Relaxed point defects in NbN (P63/mmc)

Each is one defect in a periodic cell, named by the atoms that it adds and removes. Nearby atoms may have rearranged, and its site needn't be the most stable one. Unless it was free, the lattice is the bulk crystal's, which may come from another functional.

One interstitial O atom (N36Nb36O), relaxed in PBEsol with the lattice free:
73
Lattice="4.4623 7.7289 0 4.4623 -7.7289 0 0 0 -11.0432" pbc="T T T"
Nb 4.464 -6.015 -9.659
Nb 2.963 -3.434 -9.683
Nb 5.965 -3.434 -9.683
Nb 1.486 -0.876 -9.683
Nb 4.464 -0.862 -9.683
Nb 7.442 -0.876 -9.683
Nb 2.987 1.724 -9.683
Nb 5.941 1.724 -9.683
Nb 4.464 4.29 -9.673
N 4.464 -2.552 -8.305
N 3 -0.017 -8.305
N 5.927 -0.017 -8.305
N 1.574 2.622 -8.343
N 4.464 2.582 -8.291
N 7.354 2.622 -8.343
N 2.984 5.145 -8.291
N 5.943 5.145 -8.291
N 4.464 7.627 -8.343
O 4.464 -6.015 -6.902
Nb 4.464 -4.144 -6.902
Nb 2.975 -1.722 -6.902
Nb 5.952 -1.722 -6.902
Nb 1.622 0.779 -6.902
Nb 7.306 0.779 -6.902
Nb 4.464 0.857 -6.902
Nb 2.994 3.442 -6.902
Nb 5.934 3.442 -6.902
Nb 4.464 5.988 -6.902
N 4.464 -2.552 -5.5
N 3 -0.017 -5.5
N 5.927 -0.017 -5.5
N 1.574 2.622 -5.462
N 4.464 2.582 -5.514
N 7.354 2.622 -5.462
N 2.984 5.145 -5.514
N 5.943 5.145 -5.514
N 4.464 7.627 -5.462
Nb 4.464 -6.015 -4.146
Nb 2.963 -3.434 -4.121
Nb 5.965 -3.434 -4.121
Nb 1.486 -0.876 -4.121
Nb 4.464 -0.862 -4.122
Nb 7.442 -0.876 -4.121
Nb 2.987 1.724 -4.121
Nb 5.941 1.724 -4.121
Nb 4.464 4.29 -4.132
N 2.979 -5.158 -2.757
N 4.464 -2.579 -2.752
N 0.002 0 -2.757
N 2.977 -0.004 -2.752
N 5.951 -0.004 -2.752
N 1.486 2.571 -2.757
N 4.464 2.577 -2.752
N 2.98 5.147 -2.752
N 5.947 5.147 -2.752
Nb 4.464 -4.3 -1.381
Nb 2.977 -1.721 -1.381
Nb 5.951 -1.721 -1.381
Nb 1.487 0.857 -1.381
Nb 4.464 0.855 -1.381
Nb 7.441 0.857 -1.381
Nb 2.974 3.43 -1.381
Nb 5.954 3.43 -1.381
Nb 4.464 6.011 -1.381
N 2.979 -5.158 -0.005
N 4.464 -2.579 -0.009
N 0.002 0 -0.005
N 2.977 -0.004 -0.009
N 5.951 -0.004 -0.009
N 1.486 2.571 -0.005
N 4.464 2.577 -0.01
N 2.98 5.147 -0.01
N 5.947 5.147 -0.01
